Relaxed surfaces of Na8Si7O18 (R-3m)

Miller indices refer to the conventional cell with roughly a = 10.0 Å, c = 13.2 Å. A slab's termination, or an adsorbate's site, needn't be the most stable one. Unless it was free, the lattice is the bulk crystal's, which may come from another functional.

A (01-12) slab (16 Na, 36 O and 14 Si atoms), relaxed in RPBE:
66
Lattice="7.3353 0 0 0 10.1046 0 0 0 25.4293" pbc="T T F"
O 3.087 5.428 7.139
Na 1.026 6.179 7.438
Na 4.992 6.542 7.375
Na 6.848 2.932 7.773
Si 2.091 10.058 7.813
O 6.499 5.117 8.409
O 1.621 8.646 8.589
O 1.484 1.22 8.73
O 5.403 8.319 8.729
O 5.514 1.561 8.873
O 0.878 3.715 9.608
O 0.972 6.281 9.731
Na 6.831 9.969 9.698
Na 3.121 5.001 9.77
Si 1.668 2.337 10.026
O 3.302 2.686 10.044
Si 1.682 7.726 10.039
Si 4.938 2.324 10.141
Si 6.96 5.051 10.082
Si 4.95 7.735 10.142
O 3.31 7.365 10.234
O 5.665 3.768 10.501
O 5.72 6.345 10.587
O 1.073 8.513 11.272
O 1.18 1.719 11.408
O 5.2 8.834 11.397
O 5.071 1.397 11.564
O 0.074 4.998 11.864
O 2.761 4.944 12.288
Si 4.89 10.091 12.479
Na 5.004 5.051 12.565
Na 3.11 2.526 12.7
Na 6.773 2.543 12.733
Na 3.098 7.579 12.73
Na 6.772 7.595 12.696
Na 1.205 10.103 12.864
Si 1.319 5.038 12.951
O 3.448 9.996 13.141
O 6.135 10.05 13.565
O 1.138 6.45 13.865
O 1.008 3.782 14.032
O 5.029 6.771 14.021
O 5.136 3.46 14.157
O 0.489 1.293 14.842
O 0.544 8.82 14.929
O 2.899 2.313 15.195
Si 1.259 2.683 15.287
Si 1.271 7.377 15.288
Si 6.584 10.104 15.347
Si 4.527 2.674 15.39
Si 4.541 7.39 15.403
O 2.906 7.739 15.385
O 5.237 1.229 15.698
Na 6.713 4.917 15.731
Na 3.087 10.054 15.659
O 5.331 8.767 15.822
O 0.695 6.613 16.556
O 0.806 3.267 16.7
O 4.725 6.272 16.699
O 4.588 3.593 16.841
O 7.045 0.065 17.02
Si 4.118 5.005 17.616
Na 6.696 7.985 17.656
Na 5.183 1.127 17.991
Na 1.217 1.49 18.055
O 3.121 0.376 18.29

A (01-12) slab with H added as an adsorbate (1 H, 16 Na, 36 O and 14 Si atoms), relaxed in RPBE with the first 43 atoms held:
67
Lattice="7.3353 0 0 0 10.1046 0 0 0 25.4293" pbc="T T F"
O 3.087 5.428 5.889
Na 4.992 6.542 6.125
Na 1.026 6.179 6.188
Na 6.848 2.932 6.523
Si 2.091 10.058 6.563
O 6.499 5.117 7.159
O 1.621 8.646 7.339
O 1.484 1.22 7.48
O 5.403 8.319 7.479
O 5.514 1.561 7.623
O 0.878 3.715 8.358
Na 6.831 9.969 8.448
Na 3.121 5.001 8.52
O 0.972 6.281 8.481
Si 1.668 2.337 8.776
O 3.302 2.686 8.794
Si 6.96 5.051 8.832
Si 1.682 7.726 8.789
Si 4.938 2.324 8.891
Si 4.95 7.735 8.892
O 3.31 7.365 8.984
O 5.665 3.768 9.251
O 5.72 6.345 9.337
O 1.073 8.513 10.022
O 5.2 8.834 10.147
O 1.18 1.719 10.158
O 5.071 1.397 10.314
O 0.074 4.998 10.614
O 2.761 4.944 11.038
Si 4.89 10.091 11.229
Na 5.004 5.051 11.315
Na 3.11 2.526 11.45
Na 6.772 7.595 11.446
Na 6.773 2.543 11.483
Na 3.098 7.579 11.48
Na 1.205 10.103 11.614
Si 1.319 5.038 11.701
O 3.448 9.996 11.891
O 6.135 10.05 12.315
O 1.138 6.45 12.615
O 1.008 3.782 12.782
O 5.029 6.771 12.771
O 5.136 3.46 12.907
O 2.914 2.166 13.708
O 0.512 8.8 13.725
O 0.426 1.351 13.762
Si 1.351 2.642 13.931
Na 2.981 9.984 14.046
Si 4.504 2.611 14.069
Na 6.465 5.142 14.123
Si 1.231 7.338 14.051
Si 4.503 7.42 14.129
O 2.863 7.709 14.158
Si 6.526 10.026 14.187
O 5.205 1.236 14.523
O 5.189 8.838 14.553
O 0.671 6.488 15.271
O 1.415 3.238 15.525
O 4.201 3.568 15.491
O 4.821 6.468 15.518
H 4.295 5.655 15.591
O 6.937 10.028 15.87
Na 6.629 7.813 16.333
Si 2.864 3.198 16.402
Na 4.875 0.577 16.645
Na 0.837 1.243 16.962
O 2.992 1.886 17.311

A (11-20) slab (24 Na, 54 O and 21 Si atoms), relaxed in r2SCAN+rVV10 with the first 39 atoms held:
99
Lattice="7.152 0 0 0.671 10.3272 0 0 0 29.7084" pbc="T T F"
O 6.251 4.712 12.347
O 1.572 5.616 12.347
O 1.765 1.372 12.424
O 6.058 8.955 12.424
O 5.72 1.269 12.746
O 2.103 9.059 12.746
Si 1.947 0.054 13.418
O 3.912 5.164 13.426
Si 5.876 10.273 13.418
Na 0.168 2.582 13.581
Na 3.744 2.582 13.581
Na 0.503 7.745 13.581
Na 4.079 7.745 13.581
O 3.576 0 13.736
Si 5.541 5.11 13.744
Si 2.282 5.218 13.744
O 1.767 3.895 14.416
O 6.056 6.432 14.416
O 5.723 3.792 14.738
O 2.101 6.535 14.738
O 1.237 0.452 14.814
O 6.586 9.875 14.814
Si 0 0 16.049
Na 3.576 0 16.049
O 6.684 1.744 16.049
O 4.023 2.187 16.049
Na 1.833 2.42 16.049
Si 5.466 2.806 16.049
Na 0.335 5.164 16.049
Si 2.357 7.521 16.049
Na 5.99 7.907 16.049
O 3.8 8.141 16.049
O 1.139 8.584 16.049
O 1.237 0.452 17.284
O 6.586 9.875 17.284
O 5.723 3.792 17.361
O 2.101 6.535 17.361
O 1.767 3.895 17.683
O 6.056 6.432 17.683
Na 3.641 1.844 7.17
Na 4.182 8.483 7.17
O 1.994 0.388 7.363
O 5.829 9.94 7.363
Na 0.372 2.016 7.816
Na 7.451 8.311 7.816
O 2.147 3.415 7.961
O 5.676 6.912 7.961
Si 5.095 0.048 8.886
Si 2.728 10.279 8.886
O 3.912 5.164 8.983
O 5.789 1.441 9.168
Si 2.571 4.263 9.19
Si 5.252 6.064 9.19
O 2.034 8.887 9.168
O 3.576 0 9.513
O 1.37 1.166 9.868
O 6.229 4.996 9.928
O 1.594 5.331 9.928
O 6.453 9.161 9.868
O 3.065 3.169 10.541
O 4.758 7.158 10.541
Na 5.564 2.799 10.769
Na 2.259 7.529 10.769
Si 1.75 2.257 10.977
Si 6.073 8.07 10.977
Na 0 0 11.138
Si 0.335 5.164 11.111
O 0.611 3.355 11.202
O 7.212 6.972 11.202
Na 3.912 5.164 11.293
Si 5.498 5.116 18.296
Si 2.325 5.211 18.296
O 3.576 0 18.424
Na 7.177 2.484 18.523
Na 0.646 7.843 18.523
Si 1.94 0.208 18.737
O 3.912 5.164 18.694
Si 5.883 10.12 18.737
Na 3.862 2.553 18.759
Na 3.961 7.774 18.759
O 1.784 1.656 19.543
O 6.039 8.672 19.543
O 5.7 1.048 19.581
O 2.123 9.28 19.581
O 6.221 4.615 19.678
O 1.602 5.712 19.678
Si 0.335 5.164 20.56
O 3.445 3.021 21.032
O 4.378 7.306 21.032
Na 0 0 21.123
Si 1.975 2.408 21.094
Na 3.912 5.164 21.149
Si 5.848 7.919 21.094
O 0.878 3.76 21.234
O 6.945 6.568 21.234
Na 4.621 1.195 21.732
Na 3.202 9.132 21.732
O 1.708 1.19 22.076
O 6.115 9.137 22.076

A (10-10) slab (32 Na, 72 O and 28 Si atoms), relaxed in r2SCAN+rVV10 with the first 46 atoms held:
132
Lattice="9.8744 0 0 0 12.9558 0 0 0 26.222" pbc="T T F"
O 3.626 10.796 11.107
O 6.249 10.796 11.107
Si 4.937 9.856 11.498
Si 0 0 11.686
Na 4.937 0 11.686
Na 0 3.036 11.686
O 2.623 6.478 11.686
Na 4.937 6.478 11.686
O 7.251 6.478 11.686
Na 0 9.92 11.686
Si 4.937 3.1 11.874
O 3.626 2.159 12.264
O 6.249 2.159 12.264
O 1.235 1.107 12.399
O 8.639 1.107 12.399
O 1.633 8.784 12.629
O 8.241 8.784 12.629
O 4.937 4.465 12.65
Si 2.306 7.418 13.017
Si 7.569 7.418 13.017
Na 2.469 4.319 13.111
Na 7.406 4.319 13.111
O 4.937 9.744 13.11
Na 2.469 10.796 13.111
Na 7.406 10.796 13.111
O 0 11.848 13.112
Si 2.631 1.219 13.205
Si 7.243 1.219 13.205
O 0 4.172 13.572
O 3.304 12.809 13.593
O 6.571 12.809 13.593
O 3.702 7.53 13.823
O 6.172 7.53 13.823
O 1.312 6.478 13.958
O 8.563 6.478 13.958
Si 0 5.537 14.348
Na 0 2.159 14.536
O 2.314 2.159 14.536
O 7.561 2.159 14.536
Na 4.937 5.601 14.536
Na 0 8.637 14.536
Si 4.937 8.637 14.536
Na 4.937 11.673 14.536
Si 0 11.737 14.724
O 1.312 10.796 15.115
O 8.563 10.796 15.115
Na 7.577 6.567 6.968
O 6.847 8.67 7.032
O 0.053 6.449 7.279
Na 2.509 6.197 7.406
Na 7.494 0.404 7.544
O 5.414 4.237 7.611
O 4.018 3.596 7.792
Na 3.374 1.353 7.864
O 3.465 8.034 8.05
Si 6.267 9.714 8
O 9.611 12.641 7.953
Na 0.065 3.883 8.051
O 1.342 1.97 8.231
O 8.607 2.13 8.245
Na 0.147 10.562 8.265
Si 9.866 1.146 8.589
Si 9.79 6.981 8.768
Si 4.034 9.275 8.77
O 2.834 10.432 8.906
O 7.359 10.569 8.854
Si 4.808 4.417 9.149
O 9.836 8.515 9.248
O 8.309 6.411 9.303
O 3.542 5.421 9.513
O 1.094 6.199 9.622
O 3.359 0.068 9.714
O 6.559 0.064 9.663
O 5.994 5.446 9.744
Na 7.44 2.109 10.105
Si 2.678 11.67 10.096
Si 7.262 11.714 10.139
O 4.918 3.161 10.236
O 0.009 0.981 10.295
Na 2.243 1.953 10.284
Na 1.952 8.386 10.271
Na 7.832 8.527 10.302
O 4.72 8.713 10.335
Si 7.486 5.481 10.374
Si 2.224 5.415 10.467
O 8.115 4.135 10.847
O 1.268 11.719 10.912
O 1.824 4.017 11.009
O 8.607 11.755 11.025
O 6.761 4.621 15.213
O 3.669 9.838 15.197
O 6.205 9.874 15.31
O 3.178 4.502 15.375
Si 2.549 3.157 15.848
Si 7.161 3.222 15.755
Na 2.894 0.11 15.92
Na 7.181 6.684 15.939
O 4.946 7.656 15.927
O 9.657 12.88 15.888
Na 6.889 0.251 15.951
O 9.855 5.476 15.986
Na 2.503 6.528 16.117
Si 2.325 9.879 16.083
Si 7.616 9.923 16.126
O 1.057 3.191 16.478
O 8.296 8.569 16.508
O 6.032 2.438 16.6
O 1.622 8.573 16.559
O 8.479 3.216 16.709
O 3.371 2.226 16.919
O 4.899 0.122 16.974
Si 9.745 4.22 17.073
O 7.771 11.161 17.316
O 2.422 11.024 17.368
Si 4.853 1.656 17.454
Si 8.971 12.317 17.452
Si 4.929 7.491 17.633
O 3.67 6.507 17.977
O 6.279 6.668 17.991
Na 5.085 11.031 17.957
O 8.402 0.603 18.172
Na 5.002 4.754 18.171
Si 1.33 11.879 18.222
O 4.674 8.952 18.269
O 8.956 5.041 18.43
Na 8.311 7.284 18.358
O 0.477 4.4 18.611
Na 2.557 8.233 18.678
Na 7.446 2.44 18.816
O 4.99 2.188 18.943
O 1.91 12.923 19.19
Na 2.64 2.07 19.254

A (10-10) slab (48 Na, 108 O and 42 Si atoms), relaxed in r2SCAN+rVV10 with the first 76 atoms held:
198
Lattice="9.8744 0 0 0 12.9558 0 0 0 31.923" pbc="T T F"
Si 2.306 7.418 13.017
Si 7.569 7.418 13.017
Na 2.469 4.319 13.111
Na 7.406 4.319 13.111
O 4.937 9.744 13.11
Na 2.469 10.796 13.111
Na 7.406 10.796 13.111
O 0 11.848 13.112
Si 2.631 1.219 13.205
Si 7.243 1.219 13.205
O 0 4.172 13.572
O 3.304 12.809 13.593
O 6.571 12.809 13.593
O 3.702 7.53 13.823
O 6.172 7.53 13.823
O 1.312 6.478 13.958
O 8.563 6.478 13.958
Si 0 5.537 14.348
Na 0 2.159 14.536
O 2.314 2.159 14.536
O 7.561 2.159 14.536
Na 4.937 5.601 14.536
Na 0 8.637 14.536
Si 4.937 8.637 14.536
Na 4.937 11.673 14.536
Si 0 11.737 14.724
O 1.312 10.796 15.115
O 8.563 10.796 15.115
O 3.702 9.744 15.249
O 6.172 9.744 15.249
O 0 0.147 15.501
O 3.304 4.465 15.479
O 6.571 4.465 15.479
Si 2.631 3.1 15.867
Si 7.243 3.1 15.867
Na 2.469 0 15.962
Na 7.406 0 15.962
O 0 5.426 15.961
Na 2.469 6.478 15.962
Na 7.406 6.478 15.962
O 4.937 7.53 15.962
Si 2.306 9.856 16.056
Si 7.569 9.856 16.056
O 1.633 8.491 16.444
O 8.241 8.491 16.444
O 4.937 12.809 16.422
O 1.235 3.211 16.674
O 8.639 3.211 16.674
O 3.626 2.159 16.808
O 6.249 2.159 16.808
Si 4.937 1.219 17.199
Na 0 1.283 17.387
Si 0 4.319 17.387
Na 4.937 4.319 17.387
Na 0 7.354 17.387
O 2.623 10.796 17.387
Na 4.937 10.796 17.387
O 7.251 10.796 17.387
Si 4.937 7.418 17.575
O 3.626 6.478 17.965
O 6.249 6.478 17.965
O 1.235 5.426 18.1
O 8.639 5.426 18.1
O 1.633 0.147 18.33
O 8.241 0.147 18.33
O 4.937 8.784 18.351
Si 2.306 11.737 18.718
Si 7.569 11.737 18.718
O 4.937 1.107 18.811
Na 2.469 2.159 18.812
Na 7.406 2.159 18.812
O 0 3.211 18.813
Na 2.469 8.637 18.812
Na 7.406 8.637 18.812
Si 2.631 5.537 18.906
Si 7.243 5.537 18.906
Na 7.584 6.655 6.937
O 6.741 8.705 6.988
O 0.041 6.495 7.292
Na 2.484 6.289 7.441
Na 7.453 0.44 7.55
O 5.418 4.22 7.63
Na 3.243 1.413 7.75
O 4.015 3.593 7.793
O 9.596 12.747 7.887
Na 9.844 3.973 7.972
Si 6.224 9.731 8.008
O 1.268 2.111 8.2
O 3.389 8.127 8.179
O 8.533 2.199 8.255
Na 0.152 10.72 8.45
Si 9.823 1.24 8.557
Si 9.76 7.032 8.78
O 7.343 10.606 8.802
Si 4.018 9.345 8.893
O 2.893 10.534 9.116
Si 4.78 4.418 9.154
O 9.809 8.568 9.249
O 8.265 6.461 9.281
O 3.49 5.41 9.499
O 3.32 0.211 9.636
O 6.531 0.045 9.693
O 5.936 5.5 9.735
O 1.051 6.245 9.653
Na 7.383 2.158 10.106
Si 7.272 11.7 10.13
O 4.913 3.164 10.244
Si 2.749 11.825 10.192
O 0.006 1.03 10.256
Na 2.201 2.041 10.261
Na 1.924 8.39 10.272
Si 7.428 5.557 10.365
Na 7.838 8.613 10.366
Si 2.186 5.439 10.475
O 4.53 8.929 10.475
O 8.042 4.217 10.872
O 1.3 11.783 10.909
O 8.667 11.759 10.916
O 1.771 4.055 11.038
O 6.367 10.682 11.12
Na 4.959 0.309 11.339
O 3.82 11.27 11.358
Si 0.013 0.021 11.623
Na 9.779 3.047 11.583
Na 4.887 6.602 11.559
O 7.201 6.618 11.637
Si 4.915 10.116 11.563
O 2.63 6.504 11.682
Na 0.031 10.001 11.676
Si 4.929 3.102 11.893
O 3.639 2.157 12.273
O 6.25 2.176 12.258
O 1.245 1.088 12.388
O 8.626 1.08 12.388
O 4.93 4.516 12.582
O 1.627 8.777 12.586
O 8.298 8.774 12.65
O 3.361 4.182 19.273
O 6.565 4.179 19.337
O 9.867 8.44 19.341
O 3.689 11.876 19.535
O 6.182 11.867 19.535
O 8.576 10.799 19.65
O 1.313 10.78 19.665
Si 9.866 9.854 20.03
Na 4.968 2.955 20.247
O 7.568 6.452 20.241
O 2.263 6.338 20.286
Na 4.842 9.908 20.34
Si 4.95 12.935 20.3
Si 9.852 2.84 20.36
Na 9.824 6.353 20.364
O 8.757 1.686 20.565
Na 0.022 12.646 20.584
O 1.429 2.274 20.803
O 6.709 8.901 20.885
O 3.73 1.197 21.007
O 6.237 1.173 21.014
O 3.105 8.738 21.051
O 9.468 4.026 21.448
Si 7.123 7.517 21.448
Na 2.9 4.343 21.557
Si 2.491 7.399 21.558
Si 7.687 1.13 21.731
Na 6.861 4.566 21.651
O 9.85 9.792 21.679
Na 7.139 10.915 21.662
O 4.943 11.926 21.667
Si 2.335 1.256 21.793
Na 2.446 10.798 21.817
O 0.999 7.456 22.188
O 1.593 12.91 22.23
O 5.988 6.711 22.27
O 8.257 12.744 22.287
O 8.428 7.546 22.424
O 3.327 6.495 22.642
O 4.871 4.388 22.674
O 7.83 2.422 22.807
Si 9.717 8.538 22.769
Si 8.955 3.611 23.03
O 2.406 2.349 23.121
Si 4.823 5.924 23.143
Si 4.886 11.716 23.366
Na 5.089 2.235 23.473
O 8.326 4.829 23.744
O 3.596 10.757 23.668
O 6.206 10.845 23.723
Si 1.287 3.225 23.915
O 4.659 0.209 24.036
Na 4.907 8.983 23.951
O 8.952 9.363 24.13
Na 8.181 11.542 24.173
O 0.481 8.735 24.293
Na 2.515 12.516 24.373
Na 7.422 6.666 24.482
O 4.978 6.461 24.631
O 1.804 4.251 24.935
Na 2.646 6.301 24.986

A (02-21) slab (24 Na, 54 O and 21 Si atoms), relaxed in r2SCAN+rVV10 with the first 37 atoms held:
99
Lattice="9.8744 0 0 -4.9372 9.0954 0 0 0 26.7983" pbc="T T F"
O 3.702 4.483 11.268
O 6.172 4.483 11.268
O 1.312 0.976 11.47
O 8.563 0.976 11.47
Na 0 3.208 11.598
Si 4.937 3.208 11.598
Na -2.469 7.755 11.598
Na 2.469 7.755 11.598
O -1.312 5.439 11.725
O 1.312 5.439 11.725
O 3.702 1.933 11.928
O 6.172 1.933 11.928
O 0 7.75 12.081
Si 0 6.21 12.391
Na 4.937 6.091 12.549
Si 2.306 1.574 12.658
Si 7.569 1.574 12.658
O 4.937 3.812 13.299
O 1.633 2.749 13.455
O 8.241 2.749 13.455
O 2.623 0.264 13.628
Na 4.937 0.264 13.628
O 7.251 0.264 13.628
Na -2.469 4.811 13.628
Na 2.469 4.811 13.628
O -3.304 6.874 13.801
O 3.304 6.874 13.801
O 0 5.811 13.957
Si -2.631 8.049 14.597
Si 2.631 8.049 14.597
Na 0 3.532 14.707
Si 4.937 3.413 14.865
O 4.937 1.873 15.174
O -1.235 7.69 15.328
O 1.235 7.69 15.328
O 3.626 4.183 15.531
O 6.249 4.183 15.531
Na 2.867 4.604 7.056
Na 7.008 4.604 7.056
Na 4.937 0.098 7.537
O -1.486 6.389 7.488
O 1.486 6.389 7.488
O 3.636 2.296 7.558
O 6.238 2.296 7.558
O 4.937 4.572 7.902
O -3.657 7.821 7.911
O 3.657 7.821 7.911
Si 4.937 2.992 8.223
Na 0 4.917 8.359
Si -2.198 7.287 8.56
Si 2.198 7.287 8.56
Si 4.937 8.363 8.639
O 0 0.879 9.112
Na 2.485 1.7 9.305
Na 7.39 1.7 9.305
O -1.605 8.575 9.288
O 1.605 8.575 9.288
O -1.562 3.756 9.706
O 1.562 3.756 9.706
Na 4.937 5.684 9.686
O -2.741 6.26 9.783
O 2.741 6.26 9.783
O 4.937 2.684 9.881
O 4.937 7.965 10.37
Na 4.937 0.332 10.55
Si -2.312 4.863 10.53
Si 2.312 4.863 10.53
Si 0 0.473 10.712
Na 2.362 1.873 15.644
Na 7.512 1.873 15.644
Si 0 6.412 15.552
O -3.622 8.647 15.742
O 3.622 8.647 15.742
Na 4.937 6.451 15.754
O -1.24 5.212 15.966
O 1.24 5.212 15.966
O 0 1.788 16.331
Si 0 0.22 16.548
Si 2.611 4.796 16.72
Si 7.264 4.796 16.72
Na 4.937 0.311 16.759
O 3.298 5.966 17.518
O 6.577 5.966 17.518
O 0 7.024 17.452
O 2.275 3.499 17.655
O 7.599 3.499 17.655
O 3.073 1.018 17.764
O 6.801 1.018 17.764
Na -2.614 8.052 17.753
Na 2.614 8.052 17.753
O 4.937 8.642 17.988
Si 2.387 2.174 18.554
Si 7.487 2.174 18.554
Si 0 6.21 18.788
Na 4.937 6.543 18.835
O 0 4.891 19.548
O 1.933 2.208 20.019
O 7.941 2.208 20.019
Na 0 2.928 20.654

A (10-14) slab (32 Na, 72 O and 28 Si atoms), relaxed in r2SCAN+rVV10:
132
Lattice="9.8744 0 0 0 12.1925 0 0 0 26.9358" pbc="T T F"
Na 1.754 10.769 6.716
O 0.654 8.901 7.486
Si 1.947 2.896 7.566
Si 7.797 3.182 7.557
O 0.35 12.188 7.555
Na 6.715 8.332 7.672
O 9.007 8.787 7.655
Na 2.849 7.966 7.781
O 4.754 9.325 7.953
O 8.64 4.438 8.146
O 3.449 10.101 8.054
O 1.332 4.28 8.194
O 0.199 6.716 8.569
O 2.673 2.188 8.895
O 7.318 2.333 8.904
Si 0.088 5.169 8.89
Na 5.059 5.546 8.942
Si 0.104 11.739 9.027
Si 0.064 8.405 9.066
Na 4.979 11.24 9.104
Na 4.984 2.128 9.241
O 6.798 6.677 9.322
O 3.221 6.429 9.466
O 0.05 10.2 9.563
O 8.579 0.153 9.701
O 1.3 0.172 10.02
Si 7.645 1.363 10.249
O 1.43 8.262 10.16
Si 2.37 1.354 10.332
O 8.754 8.163 10.325
Na 2.532 10.401 10.303
Na 2.475 4.38 10.394
Na 7.575 4.388 10.426
O 0.037 4.843 10.438
O 5.136 3.959 10.457
Na 7.633 10.446 10.5
O 6.221 0.669 10.6
Si 2.73 7.385 10.607
Si 7.337 7.406 10.598
O 3.792 0.64 10.652
O 3.754 8.544 11.161
O 6.404 8.621 11.212
O 8.313 2.198 11.403
O 1.824 2.336 11.428
O 5.048 10.844 11.397
Na 0.144 9.481 11.83
Si 5.021 0.372 11.939
O 7.61 6.387 11.876
Si 5.036 9.29 11.869
Na 0.061 0.336 11.981
Si 5.039 3.687 12.012
Na 0.049 6.437 11.998
O 2.326 6.516 11.967
Na 0.092 3.478 12.155
O 5.017 2.126 12.433
O 1.821 10.666 12.514
O 8.373 10.767 12.539
O 3.695 4.385 12.683
O 6.304 4.361 12.854
O 3.808 0.12 13.245
O 6.279 0.138 13.199
Si 2.709 5.579 13.28
Si 7.344 5.582 13.304
Na 7.498 2.463 13.449
O 5.006 9.103 13.433
Na 2.561 2.519 13.486
O 0.069 8.072 13.503
Na 2.586 8.573 13.458
Na 7.524 8.602 13.478
Si 2.407 11.593 13.632
O 1.342 4.845 13.737
O 8.745 4.863 13.69
Si 7.647 11.596 13.656
O 1.367 0.622 14.082
O 8.632 0.598 14.253
O 3.436 6.408 14.397
O 6.759 6.509 14.421
O 0.08 2.856 14.503
Na 5.029 1.504 14.781
Si 0.102 1.295 14.924
Na 4.986 10.738 14.938
Si 0.083 4.611 14.997
Na 4.999 4.647 14.955
O 7.263 10.659 14.969
Na 5.081 7.694 15.106
Si 0.099 7.885 15.067
O 2.673 10.788 15.06
O 6.761 2.646 15.508
O 3.376 2.785 15.532
O 0.11 6.331 15.539
O 1.466 8.554 15.724
O 8.691 8.631 15.775
O 1.283 4.314 16.336
O 8.729 4.343 16.284
Si 2.4 9.769 16.338
Si 7.667 9.79 16.328
Na 2.696 6.729 16.436
O 4.974 0.14 16.498
Na 2.638 0.594 16.51
Na 7.412 0.603 16.542
O 0.199 1.024 16.479
Si 7.307 3.629 16.604
Na 7.469 6.774 16.633
O 3.817 9.012 16.611
Si 2.708 3.619 16.687
O 6.367 8.913 16.775
O 6.237 4.81 16.916
O 3.642 4.83 17.235
O 4.987 6.975 17.372
O 8.158 10.746 17.47
O 1.861 10.498 17.614
Na 0.046 2.855 17.695
Na 0.042 5.935 17.832
Si 5.041 5.436 17.909
Si 5.002 8.77 17.87
O 2.381 2.65 18.032
O 7.61 2.795 18.041
Na 0.121 11.629 17.994
Si 5.025 12.006 18.046
O 5.136 10.459 18.367
O 6.269 0.703 18.742
O 3.702 0.544 18.79
O 8.386 7.074 18.881
O 9.691 7.85 18.983
Na 7.786 9.209 19.154
O 4.069 8.388 19.28
Na 1.778 8.843 19.264
Si 2.86 1.8 19.379
Si 6.884 2.087 19.37
O 5.287 4.987 19.381
O 5.592 8.274 19.45
Na 6.692 6.406 20.22
